Relaxed point defects in Sc6Ti20WC26 (Imm2)

Each is one defect in a periodic cell, named by the atoms that it adds and removes. Nearby atoms may have rearranged, and its site needn't be the most stable one. Unless it was free, the lattice is the bulk crystal's, which may come from another functional.

One interstitial H atom (C26HSc6Ti20W), relaxed in r2SCAN with the lattice free:
54
Lattice="0 0 9.3064 -6.589 4.661 -4.6532 -6.589 -4.661 4.6532" pbc="T T T"
C -8.778 3.106 -0.004
Ti -6.583 3.101 -0.008
C -6.583 -1.502 1.53
C -6.583 1.499 1.53
Ti -8.777 1.552 1.538
Ti -4.388 1.552 1.538
C -10.929 1.588 1.577
Sc -6.583 3.059 3.039
Ti -10.969 -0.001 3.107
C -8.762 -0.001 3.098
W -6.583 -0.001 3.084
C -4.403 -0.001 3.098
Ti -2.196 -0.001 3.107
C -8.824 3.072 3.065
C -13.172 -0.001 3.163
C -10.976 -1.555 4.649
C -6.583 -1.476 4.627
C -6.583 1.473 4.627
C -10.976 1.552 4.649
Ti -8.797 -1.548 4.651
Ti -4.368 -1.548 4.651
Ti -8.797 1.546 4.651
Ti -4.368 1.546 4.651
C -13.172 -0.001 6.131
C -8.825 -3.073 6.23
Ti -10.967 -0.001 6.19
C -8.777 -0.001 6.196
Ti -6.583 -0.001 6.225
C -4.388 -0.001 6.196
Ti -2.198 -0.001 6.19
C -8.825 3.071 6.23
Sc -6.583 -3.048 6.255
Sc -6.583 3.046 6.255
C -10.93 -1.589 7.719
C -10.93 1.587 7.719
Ti -8.771 -1.548 7.757
C -6.583 -1.514 7.789
Ti -4.394 -1.548 7.757
Ti -8.771 1.546 7.757
C -6.583 1.511 7.789
Ti -4.394 1.546 7.757
C -8.778 -3.109 9.302
Ti -6.583 -3.103 9.298
H -13.172 -0.001 9.299
Sc -10.889 -0.001 9.301
C -8.719 -0.001 9.305
Ti -6.583 -0.001 9.292
C -4.446 -0.001 9.305
Sc -2.276 -0.001 9.301
Ti -8.777 -1.555 10.844
Ti -4.388 -1.555 10.844
C -10.929 -1.59 10.884
Sc -6.583 -3.062 12.345
C -8.824 -3.074 12.372
